Relaxed structures from a DFT study of interstitial H in amorphous Ga-Zn oxide (Ga:Zn = 1:1)

They can include metastable forms and reference structures, such as a clean host or a free molecule. Learned potentials proposed many of the starting structures, and made any amorphous part.

A periodic cell (Ga36HO90Zn36, charge -1), relaxed in HSE06:
163
Lattice="12.613 0 0 0 12.613 0 0 0 12.613" pbc="T T T"
O 10.064 0.797 0.041
O 4.399 5.873 0.014
O 4.371 8.795 0.143
Zn 5.646 7.354 0.449
O 8.31 11.078 0.373
O 12.576 7.431 0.585
O 6.371 1.168 0.771
Zn 6.686 3.096 0.797
O 6.976 8.684 0.988
Zn 9.085 5.12 1.093
O 2.497 10.514 1.074
Zn 3.839 2.133 1.236
O 0.815 3.134 1.17
O 11.109 5.09 1.34
Zn 8.932 8.413 1.334
O 3.88 0.174 1.36
Zn 0.257 1.308 1.502
Zn 9.302 1.822 1.52
O 8.361 3.45 1.568
Ga 3.44 9.114 1.712
Ga 12.135 11.005 1.742
Ga 4.419 5.252 1.755
O 5.199 3.577 1.984
Ga 5.589 0.068 2.064
O 5.726 6.461 2.243
Ga 8.69 11.409 2.228
O 11.167 1.994 2.321
O 8.787 6.663 2.343
Ga 0.493 7.844 2.284
O 0.646 12.325 2.325
O 2.763 5.22 2.389
O 10.571 11.642 2.438
Ga 11.558 3.752 2.538
Zn 2.477 11.853 2.513
Ga 1.889 3.694 2.577
O 2.283 7.986 2.607
O 6.726 11.359 2.555
O 12.439 9.504 2.816
O 8.638 0.57 2.911
O 2.838 2.19 2.919
Zn 6.554 9.451 2.866
O 8.78 9.618 2.891
O 4.644 9.305 3.115
Ga 7.175 6.681 3.332
Zn 10.472 6.272 3.417
O 12.384 6.679 3.529
Zn 10.582 0.592 3.6
O 5.337 0.951 3.701
O 0.433 3.926 3.682
Zn 5.965 3.636 3.769
O 10.358 4.314 3.882
Zn 7.247 0.78 4.22
O 3.001 11.246 4.255
Ga 3.83 1.796 4.444
O 7.101 8.217 4.383
O 7.016 5.251 4.46
Zn 2.493 7.711 4.497
Zn 8.62 4.001 4.615
Ga 9.027 8.941 4.617
Ga 12.382 9.989 4.624
Ga 0.582 5.487 4.697
Ga 4.28 10.094 4.738
O 7.332 2.634 4.82
O 9.748 7.25 4.917
O 4.545 3.404 5.138
O 10.625 9.935 5.076
O 2.234 5.969 5.204
O 0.128 11.692 5.192
O 10.428 1.524 5.371
O 0.9 8.803 5.448
O 2.615 1.191 5.589
Zn 11.072 3.393 5.665
Zn 1.983 12.041 5.667
O 5.686 10.586 5.775
O 3.577 8.717 5.851
O 7.757 12.501 5.9
Zn 3.386 4.723 6.088
O 12.273 4.828 6.132
Zn 11.955 0.362 6.31
Zn 6.506 5.722 6.29
Zn 6.702 8.911 6.341
O 8.462 9.637 6.289
Zn 6.113 2.654 6.389
O 9.463 4.551 6.416
Ga 9.509 6.412 6.504
Ga 9.147 0.842 6.594
Ga 10.031 10.404 6.745
Ga 1.985 9.272 6.818
Ga 6.18 12.036 6.785
O 5.318 1.053 6.952
O 7.842 6.873 7.067
O 0.145 1.768 7.204
O 4.675 5.858 7.22
Zn 2.106 1.909 7.274
O 10.321 12.162 7.278
O 6.677 4.143 7.442
O 2.119 10.973 7.39
O 2.456 3.782 7.471
Zn 4.183 7.72 7.621
O 10.924 6.772 7.694
O 8.536 1.923 7.875
Ga 12.072 5.318 7.857
Zn 8.542 3.851 7.964
O 5.9 8.526 8.072
O 10.973 9.782 8.15
O 2.311 8.136 8.204
O 2.949 0.703 8.637
Ga 5.27 4.718 8.621
O 5.812 11.808 8.594
O 11.24 3.954 8.734
Ga 4.775 0.907 8.767
O 0.896 5.777 8.906
Zn 7.301 7.374 8.886
Ga 10.842 8.158 8.908
Zn 12.28 2.161 8.969
O 4.831 2.967 9.044
Ga 2.058 4.292 9.136
Zn 11.15 11.64 9.144
Ga 2.068 11.785 9.072
Zn 5.736 10.059 9.396
Ga 1.246 7.485 9.554
O 9.147 7.832 9.627
O 0.335 12.033 9.587
Zn 8.868 1.657 9.715
O 6.425 5.761 9.683
H 4.218 9.441 9.714
O 10.786 1.223 9.892
O 1.173 2.96 10.038
O 8.793 3.843 10.036
O 3.521 4.894 10.107
O 12.269 8.252 10.079
Ga 10.627 4.227 10.433
O 9.903 11.091 10.496
O 4.859 1.072 10.679
O 7.031 9.458 10.747
Zn 8.948 9.488 10.718
O 2.528 11.077 10.811
O 7.853 0.541 10.882
Ga 4.485 2.958 10.869
Ga 7.317 4.714 10.895
O 2.367 7.521 10.986
O 11.038 5.867 11.142
Zn 3.416 9.173 11.107
Zn 9.423 6.9 11.37
Zn 0.718 11.723 11.501
Ga 11.376 1.501 11.612
O 6.145 3.5 11.584
Ga 2.908 5.872 11.603
Ga 6.226 0.454 11.686
O 11.502 3.308 11.733
Ga 9.149 12.136 11.744
Ga 1.266 3.065 11.916
O 1.265 5.05 11.987
Zn 11.833 8.826 11.998
O 0.483 1.062 12.112
O 8.086 5.784 12.149
O 3.183 2.882 12.186
O 5.539 11.413 12.159
O 9.874 8.533 12.297
Ga 6.727 10.082 12.449
Zn 3.59 11.558 12.421
Ga 12.233 5.704 12.58
O 12.223 10.607 12.583
